Relaxed point defects in B4C (Cm)

Each is one defect in a periodic cell, named by the atoms that it adds and removes. Nearby atoms may have rearranged, and its site needn't be the most stable one. Unless it was free, the lattice is the bulk crystal's, which may come from another functional.

One interstitial Br atom (B96BrC24, charge -1), loosely relaxed in r2SCAN:
121
Lattice="-4.8624 0 8.8414 -8.7529 -5.5945 -0.0006 8.7529 -5.5945 0.0006" pbc="T T T"
B -4.356 -8.347 0.002
B 0.091 -5.689 0.003
B 5.102 -6.891 0.437
B 0.907 -9.74 0.523
B 0.973 -7.106 0.535
B -3.523 -6.875 0.526
B 0.981 -4.251 0.528
B -3.515 -4.171 0.461
B 5.251 -4.187 0.523
B 0.922 -1.407 0.503
B -1.997 -9.273 1.341
B -1.974 -7.505 1.336
B -6.362 -4.684 1.347
B -2.03 -4.584 1.311
Br -1.038 -3.016 1.273
B -2.161 -1.53 1.262
B -0.534 -10.184 1.428
B -4.942 -7.469 1.445
B 3.777 -7.467 1.429
B -6.357 -6.479 1.355
B 2.426 -6.535 1.373
B 2.451 -4.74 1.369
B -4.965 -3.706 1.424
B 3.824 -3.688 1.445
B -0.618 -0.702 1.414
B -0.434 -6.714 1.458
B -0.444 -5.068 1.569
B -3.424 -9.793 2.273
B 0.973 -9.764 2.281
B 1.046 -7.109 2.306
B -3.432 -6.962 2.282
B 5.258 -6.944 2.306
B 1.056 -4.255 2.311
B -3.449 -4.224 2.311
B 0.969 -1.422 2.272
B -2.551 -8.377 2.791
B 1.905 -5.652 2.825
B -6.941 -5.596 2.802
B -4.35 -8.379 2.916
B -8.733 -5.571 2.902
B -4.436 -2.812 2.899
B 0.149 -5.709 2.976
B -2.75 -2.737 2.987
C 1.127 -8.443 3.142
C 5.445 -5.554 3.104
C 1.089 -2.832 3.102
C -3.342 -5.629 3.154
B -0.361 -2.826 3.29
B -0.236 -8.397 3.577
B -4.681 -5.594 3.607
B 4.126 -5.573 3.608
C -1.585 -8.379 4.07
C -6.02 -5.585 4.107
C 2.806 -5.598 4.13
C -1.628 -2.773 4.066
B -2.434 -11.175 4.417
B -6.83 -8.38 4.432
C -5.085 -8.374 4.412
C -9.457 -5.578 4.385
B -2.422 -5.59 4.424
C -0.672 -5.61 4.404
C -5.094 -2.812 4.424
B -6.79 -2.818 4.459
B -1.559 -9.743 4.938
B -1.549 -7.024 4.942
B -1.55 -4.143 4.922
B -1.545 -1.423 4.931
B 2.838 -6.962 4.964
B -5.952 -6.938 4.979
B -5.948 -4.251 5.006
B 2.812 -4.217 4.962
B -0.044 -4.683 5.743
B -3.013 -10.27 5.846
B -4.438 -9.267 5.777
B -4.446 -7.459 5.796
B 1.384 -7.464 5.832
B -8.8 -6.481 5.753
B -0.043 -6.487 5.769
B -8.804 -4.688 5.765
B -4.444 -3.716 5.802
B -4.425 -1.909 5.787
B -3.005 -0.906 5.846
B -7.392 -7.464 5.863
B -2.998 -6.487 5.858
B -2.996 -4.676 5.858
B -7.384 -3.7 5.881
B 1.365 -3.688 5.857
B -1.493 -9.764 6.675
B -1.481 -7.006 6.677
B 2.893 -6.958 6.706
B -1.475 -4.155 6.673
B 2.873 -4.195 6.702
B -1.483 -1.407 6.671
B -5.912 -6.914 6.758
B -5.891 -4.233 6.785
B -5.014 -8.367 7.223
B -9.361 -5.593 7.189
B -0.612 -5.566 7.185
B -4.987 -2.802 7.241
B -6.8 -8.363 7.332
B -11.158 -5.586 7.303
B -2.382 -5.599 7.317
B -6.864 -2.728 7.301
C -1.419 -8.379 7.471
C 3.001 -5.57 7.528
C -1.296 -2.78 7.497
C -5.809 -5.588 7.657
B -2.745 -8.405 7.939
B -2.633 -2.796 7.946
B 1.653 -5.568 8.015
C -4.043 -8.42 8.493
C -8.52 -5.555 8.474
C 0.292 -5.511 8.483
C -3.953 -2.819 8.493
B -7.044 -5.32 8.564
C -7.769 -2.596 8.624
B -4.844 -11.149 8.822
C -7.502 -8.361 8.822
B -0.62 -8.347 8.833
C -11.871 -5.588 8.805
C -3.074 -5.643 8.82

One interstitial Br atom (B96BrC24, charge +1), loosely relaxed in r2SCAN:
121
Lattice="-4.8624 0 8.8414 -8.7529 -5.5945 -0.0006 8.7529 -5.5945 0.0006" pbc="T T T"
B -0.022 -0.02 0.01
B 0.857 -9.791 0.533
B 0.962 -7.136 0.513
B -3.477 -6.92 0.518
B 5.066 -6.831 0.519
B 1.2 -4.298 0.458
B -3.716 -4.203 0.499
B 5.299 -4.182 0.506
B 0.911 -1.454 0.518
B -1.961 -9.266 1.341
B -1.956 -7.475 1.332
B 2.411 -6.558 1.333
Br -0.841 -3.443 1.265
B -2.582 -3.345 1.345
B -0.566 -10.27 1.447
B -4.925 -7.467 1.421
B 3.707 -7.487 1.44
B -0.458 -6.62 1.426
B -6.363 -6.502 1.356
B 2.593 -4.79 1.356
B -6.424 -4.712 1.354
B -5.093 -3.674 1.437
B 3.894 -3.691 1.427
B -2.264 -1.611 1.421
B -0.074 -5.021 1.455
B -0.637 -0.849 1.46
B -3.387 -9.76 2.264
B 1.036 -7.103 2.295
B -3.409 -6.927 2.258
B 5.105 -6.853 2.32
B 1.248 -4.271 2.297
B -7.814 -4.205 2.295
B -3.617 -4.155 2.316
B 0.962 -1.454 2.282
B -2.524 -8.353 2.783
B 1.978 -5.69 2.816
B -6.937 -5.62 2.809
B -4.322 -8.359 2.897
B -8.732 -5.609 2.924
B -2.797 -2.652 2.889
B 0.203 -5.693 2.951
B -4.511 -2.741 2.96
C 1.103 -8.446 3.13
C -3.31 -5.542 3.073
C 5.437 -5.49 3.123
C 1.12 -2.876 3.09
B -0.321 -2.826 3.343
B -0.249 -8.416 3.584
B -4.643 -5.587 3.594
B 4.135 -5.562 3.655
C -1.64 -2.746 4.002
C -1.59 -8.382 4.075
C -5.983 -5.589 4.098
C 2.812 -5.636 4.159
B -2.426 -11.177 4.423
B -6.797 -8.395 4.42
C -5.058 -8.385 4.392
C -9.45 -5.587 4.4
B -2.407 -5.558 4.377
C -0.643 -5.586 4.361
C -5.144 -2.792 4.45
B -6.828 -2.822 4.476
B -1.562 -9.742 4.945
B -5.919 -6.954 4.95
B -1.53 -7.008 4.903
B -1.541 -4.119 4.882
B -1.546 -1.428 4.923
B 2.808 -6.976 5.008
B -5.951 -4.248 4.991
B 2.826 -4.237 4.959
B -0.028 -6.479 5.745
B -0.026 -4.67 5.715
B -4.417 -9.29 5.767
B -7.368 -7.471 5.846
B -4.403 -7.485 5.762
B -8.793 -6.489 5.753
B -2.976 -6.478 5.812
B -8.81 -4.691 5.772
B -2.984 -4.663 5.826
B -4.437 -3.705 5.787
B 1.387 -3.692 5.848
B -4.435 -1.912 5.806
B -3.002 -10.284 5.858
B 1.366 -7.485 5.879
B -7.394 -3.715 5.901
B -3.001 -0.914 5.854
B -1.463 -6.996 6.631
B -1.457 -4.147 6.639
B -1.492 -9.76 6.687
B -5.85 -6.965 6.7
B 2.894 -4.215 6.697
B -5.869 -1.382 6.745
B -1.468 -1.417 6.677
B -5.868 -4.224 6.751
B -4.983 -8.396 7.211
B -9.361 -5.585 7.204
B -0.59 -5.558 7.151
B -6.769 -8.378 7.318
B -11.159 -5.598 7.33
B -2.338 -5.612 7.268
B -4.968 -2.817 7.259
B -6.845 -2.769 7.367
C -1.425 -8.353 7.452
C 2.999 -5.586 7.537
C -1.256 -2.793 7.481
C -5.688 -5.608 7.578
B -2.755 -8.431 7.921
B -2.594 -2.777 7.914
B -7.045 -5.562 8.026
B 1.648 -5.573 7.995
C -4.046 -8.466 8.505
C -8.409 -5.544 8.501
C 0.295 -5.525 8.473
C -3.904 -2.843 8.483
B -9.193 -8.362 8.827
C -7.467 -8.36 8.809
B -0.652 -8.324 8.812
B -4.678 -5.707 8.791
C -2.968 -5.693 8.772
C -11.896 -5.619 8.822
C -7.776 -2.657 8.773

One interstitial Br atom (B96BrC24, charge +3), loosely relaxed in r2SCAN:
121
Lattice="-4.8624 0 8.8414 -8.7529 -5.5945 -0.0006 8.7529 -5.5945 0.0006" pbc="T T T"
B -0.025 -11.183 0.043
B 5.082 -7.045 0.449
B -3.754 -4.228 0.422
B 0.866 -9.753 0.548
B 0.914 -7.075 0.529
B -3.492 -6.959 0.527
B 1.122 -4.239 0.472
B 5.294 -4.229 0.518
B 0.928 -1.424 0.536
Br -0.925 -3.193 1.198
B -2.709 -3.15 1.247
B -1.95 -9.246 1.345
B -1.967 -7.471 1.349
B 2.393 -6.515 1.332
B -4.929 -7.493 1.438
B 3.669 -7.527 1.401
B -6.353 -6.502 1.371
B -0.504 -6.548 1.449
B 2.531 -4.752 1.352
B -6.422 -4.72 1.362
B -5.11 -3.725 1.421
B 3.872 -3.714 1.435
B -0.525 -10.192 1.473
B -0.213 -4.888 1.469
B -0.57 -0.723 1.587
B -2.14 -0.952 2.123
B -3.392 -9.762 2.254
B 0.983 -9.744 2.311
B 5.051 -7.069 2.33
B -7.764 -7.005 2.316
B 1.012 -7.04 2.301
B -3.414 -6.949 2.268
B -3.594 -4.171 2.281
B 1.174 -4.218 2.31
B -2.523 -8.363 2.803
B -6.896 -5.592 2.83
B 1.962 -5.638 2.813
B -4.327 -8.379 2.93
B 0.16 -5.631 2.964
C 5.634 -5.606 2.977
B -8.655 -5.539 2.984
C -3.281 -5.543 3.049
B -4.597 -2.845 2.957
B -2.847 -2.772 3.023
C 1.108 -8.39 3.121
C 1.09 -2.826 3.111
B 4.244 -5.633 3.464
B -0.324 -2.837 3.458
B -0.242 -8.399 3.586
B -4.612 -5.601 3.596
C -1.585 -8.396 4.083
C -5.947 -5.596 4.111
C 2.935 -5.615 4.088
C -1.661 -2.791 4.058
B -6.799 -8.4 4.434
C -5.059 -8.39 4.41
B -11.148 -5.62 4.448
C -9.417 -5.583 4.431
B -2.41 -5.573 4.386
C -0.656 -5.59 4.388
B -6.83 -2.805 4.461
C -5.158 -2.823 4.454
B -1.562 -9.754 4.943
B -1.542 -7.021 4.912
B -1.53 -4.167 4.935
B 2.86 -4.242 4.945
B -5.922 -6.96 4.961
B 2.839 -6.962 4.977
B -5.949 -4.255 4.988
B -1.537 -1.452 4.959
B -3.022 -10.307 5.834
B -4.413 -9.292 5.776
B -4.409 -7.488 5.775
B 1.371 -7.47 5.849
B -8.787 -6.507 5.775
B -2.991 -6.482 5.817
B -0.037 -6.5 5.752
B -8.813 -4.7 5.783
B -2.991 -4.681 5.847
B -0.017 -4.697 5.756
B -4.441 -3.718 5.804
B -4.438 -1.926 5.8
B -7.368 -7.488 5.859
B -7.399 -3.721 5.864
B 1.398 -3.721 5.851
B -3.011 -0.944 5.858
B -1.486 -7.013 6.636
B -1.518 -9.79 6.67
B -5.857 -6.971 6.709
B 2.883 -6.978 6.735
B -5.883 -4.229 6.739
B -1.451 -4.176 6.687
B 2.904 -4.228 6.7
B -1.474 -1.438 6.697
B -4.997 -8.396 7.225
B -9.375 -5.605 7.215
B -0.586 -5.616 7.198
B -6.774 -8.398 7.322
B -11.178 -5.614 7.327
B -2.363 -5.615 7.293
B -6.889 -2.803 7.305
B -4.986 -2.812 7.255
C -1.529 -8.391 7.403
C 3.026 -5.593 7.549
C -1.269 -2.813 7.502
C -5.718 -5.603 7.572
B -2.856 -8.404 7.88
B -2.609 -2.776 7.936
B -7.07 -5.597 8.024
B 1.678 -5.621 7.985
C -4.096 -8.417 8.547
C -8.428 -5.602 8.514
C 0.35 -5.624 8.541
C -3.929 -2.804 8.49
C -7.922 -2.816 8.612
B -9.197 -8.399 8.836
C -7.471 -8.388 8.817
B -0.788 -8.429 8.755
C -3.034 -5.655 8.785
C -11.902 -5.61 8.833
B -4.75 -5.649 8.813

One interstitial Br atom (B96BrC24, atomic moments summing to 0.6 μB), loosely relaxed in r2SCAN:
121
Lattice="-4.8624 0 8.8414 -8.7529 -5.5945 -0.0006 8.7529 -5.5945 0.0006" pbc="T T T"
B 0.822 -9.726 0.529
B 0.782 -7.088 0.526
B -3.389 -6.91 0.471
B 5.241 -6.949 0.514
B -3.512 -4.201 0.522
B 0.833 -4.185 0.515
B 5.246 -4.23 0.477
B 0.849 -1.42 0.516
B -4.889 -7.036 1.112
B -6.393 -6.295 1.216
B 2.296 -4.976 1.226
B -1.989 -9.286 1.315
B -1.992 -7.481 1.345
B -6.424 -4.589 1.347
B -2.009 -3.676 1.334
B -2.01 -1.881 1.332
B -0.588 -10.26 1.426
B 3.776 -7.488 1.44
B 2.264 -6.657 1.352
B -0.618 -6.523 1.426
B -0.615 -4.7 1.421
B -4.957 -3.682 1.439
B -0.593 -0.887 1.426
B 3.879 -4.522 1.452
Br 3.144 -2.9 2.085
B 0.906 -9.753 2.285
B 0.857 -7.057 2.285
B -3.428 -6.872 2.274
B 5.309 -6.948 2.278
B 5.451 -4.349 2.289
B -3.435 -4.186 2.266
B 0.86 -4.218 2.276
B 0.894 -1.402 2.271
B -2.549 -8.401 2.765
B -6.941 -5.579 2.777
B 1.743 -5.648 2.801
B -2.587 -2.774 2.793
B -8.746 -5.589 2.91
B -0.028 -5.618 2.907
B -4.363 -2.786 2.901
C 1.051 -8.408 3.124
C 5.582 -5.63 3.138
C -3.243 -5.519 3.099
B 4.118 -5.401 3.077
C 0.945 -2.804 3.132
B -4.134 -8.259 3.266
B -4.608 -5.664 3.497
B -0.282 -8.394 3.593
B -0.385 -2.794 3.635
C 2.847 -5.571 3.965
C -1.624 -8.391 4.082
C -5.951 -5.616 4.052
C -1.703 -2.789 4.126
B 1.963 -8.38 4.41
C -9.45 -5.593 4.417
B -2.438 -5.582 4.434
C -0.724 -5.599 4.402
C -5.067 -2.787 4.381
B 1.877 -2.798 4.464
B -2.424 -0.02 4.456
C -4.99 -8.354 4.574
B -1.578 -7.033 4.945
B 2.865 -6.909 4.88
B -5.915 -4.237 4.919
B 2.837 -4.245 4.91
B -1.567 -9.752 4.951
B -5.955 -6.956 4.97
B -1.588 -4.157 4.968
B -1.57 -1.432 4.983
B -4.42 -1.887 5.748
B -4.429 -9.297 5.829
B 1.392 -7.461 5.82
B -8.809 -6.489 5.785
B -0.06 -6.502 5.757
B -8.802 -4.683 5.764
B -0.065 -4.703 5.762
B -7.367 -3.696 5.837
B -4.425 -3.693 5.758
B -3.007 -10.273 5.862
B -7.395 -7.485 5.872
B -4.441 -7.476 5.858
B -3.018 -6.499 5.866
B -3.019 -4.688 5.869
B 1.369 -3.724 5.853
B -3.013 -0.895 5.874
B -1.495 -9.753 6.697
B -5.892 -6.965 6.715
B -1.501 -7.024 6.69
B 2.901 -6.955 6.661
B -5.857 -4.214 6.675
B -1.501 -4.185 6.703
B 2.88 -4.233 6.683
B -1.506 -1.402 6.713
B -5.023 -8.401 7.24
B -9.373 -5.572 7.217
B -0.627 -5.605 7.208
B -4.987 -2.789 7.195
B -6.778 -8.405 7.321
B -11.179 -5.565 7.326
B -2.434 -5.623 7.324
B -6.782 -2.783 7.303
C -1.392 -8.386 7.531
C -5.75 -5.586 7.506
C 3.023 -5.595 7.508
C -1.351 -2.8 7.506
B -2.74 -8.393 8.009
B 1.68 -5.621 7.958
B -7.081 -5.545 7.984
B -2.697 -2.801 7.978
C -4.091 -8.406 8.504
C 0.349 -5.615 8.459
C -8.411 -5.531 8.485
C -4.034 -2.8 8.502
B -9.132 -8.292 8.705
C -7.5 -8.387 8.781
B -0.503 -8.375 8.839
C -3.223 -5.694 8.777
B -4.91 -5.618 8.83
B 3.866 -5.58 8.833
C -11.942 -5.515 8.786
C -7.517 -2.78 8.802

One interstitial Br atom (B96BrC24, charge +2, atomic moments summing to 0.7 μB), loosely relaxed in r2SCAN:
121
Lattice="-4.8624 0 8.8414 -8.7529 -5.5945 -0.0006 8.7529 -5.5945 0.0006" pbc="T T T"
B 8.723 -5.59 0.041
B 0.863 -9.757 0.545
B 0.916 -7.084 0.526
B -3.495 -6.954 0.526
B 5.156 -6.975 0.524
B -3.747 -4.251 0.452
B 1.145 -4.25 0.467
B 5.296 -4.217 0.511
B 0.915 -1.423 0.535
Br -0.896 -3.233 1.246
B -1.953 -9.245 1.343
B -1.97 -7.467 1.347
B 2.391 -6.531 1.325
B 2.548 -4.767 1.349
B -2.661 -3.304 1.27
B -4.934 -7.491 1.437
B 3.671 -7.524 1.407
B -0.498 -6.552 1.447
B -6.362 -6.499 1.371
B -6.424 -4.712 1.361
B -5.108 -3.71 1.428
B 3.878 -3.714 1.433
B -0.533 -10.2 1.469
B -0.17 -4.904 1.464
B -0.603 -0.731 1.571
B -2.239 -1.018 1.967
B -3.39 -9.767 2.256
B 0.971 -9.751 2.309
B 1.014 -7.05 2.3
B -7.778 -7.007 2.313
B 5.004 -7.012 2.34
B -3.419 -6.949 2.269
B -3.6 -4.188 2.289
B 1.203 -4.228 2.307
B -2.527 -8.363 2.8
B 1.972 -5.65 2.813
B -6.91 -5.593 2.827
B -4.328 -8.38 2.924
B 0.173 -5.638 2.961
C 5.636 -5.596 2.996
B -8.675 -5.549 2.974
B -4.57 -2.834 2.966
B -2.832 -2.728 2.963
C 1.104 -8.397 3.126
C -3.297 -5.557 3.068
C 1.1 -2.836 3.107
B -0.333 -2.831 3.405
B 4.245 -5.65 3.463
B -0.246 -8.402 3.589
B -4.626 -5.595 3.607
C -1.66 -2.782 4.045
C -1.589 -8.393 4.083
C -5.964 -5.592 4.112
C 2.934 -5.619 4.094
C -5.06 -8.39 4.407
B -11.158 -5.612 4.445
C -9.427 -5.584 4.426
B -2.411 -5.57 4.389
C -0.655 -5.584 4.383
B 1.952 -2.806 4.432
B -6.833 -2.806 4.469
C -5.159 -2.825 4.457
B -1.565 -9.751 4.949
B -1.54 -7.018 4.913
B 2.859 -4.244 4.944
B -1.541 -4.149 4.922
B -1.545 -1.451 4.947
B -5.924 -6.959 4.96
B 2.835 -6.964 4.982
B -5.958 -4.252 4.995
B -0.025 -4.689 5.746
B -3.019 -10.301 5.842
B -4.415 -9.291 5.777
B -4.41 -7.487 5.774
B -8.794 -6.505 5.768
B -2.988 -6.483 5.82
B -0.037 -6.492 5.753
B -8.817 -4.699 5.784
B -2.993 -4.678 5.845
B -4.446 -3.717 5.804
B 1.395 -3.718 5.848
B -4.441 -1.925 5.804
B -7.37 -7.486 5.856
B 1.368 -7.472 5.86
B -7.404 -3.716 5.879
B -3.013 -0.935 5.857
B -1.481 -7.01 6.64
B -1.514 -9.782 6.681
B -5.858 -6.969 6.708
B -5.886 -4.227 6.746
B -1.458 -4.17 6.674
B 2.9 -4.227 6.7
B -5.873 -1.384 6.74
B -1.479 -1.434 6.689
B -4.995 -8.395 7.221
B -9.38 -5.606 7.209
B -0.592 -5.6 7.188
B -6.774 -8.394 7.32
B -11.177 -5.608 7.329
B -2.359 -5.615 7.286
B -6.885 -2.8 7.334
B -4.988 -2.814 7.26
C -1.496 -8.379 7.427
C -1.272 -2.809 7.499
C -5.722 -5.604 7.578
C 3.013 -5.591 7.55
B -2.82 -8.405 7.909
B -2.611 -2.77 7.931
B -7.077 -5.593 8.026
B 1.662 -5.611 7.992
C -4.084 -8.424 8.535
C -8.439 -5.604 8.505
C 0.325 -5.597 8.517
C -3.928 -2.808 8.491
C -7.879 -2.799 8.674
B -9.2 -8.393 8.835
C -7.473 -8.38 8.815
B -0.718 -8.398 8.768
B -4.739 -5.655 8.81
C -3.02 -5.663 8.781
C -11.906 -5.608 8.832
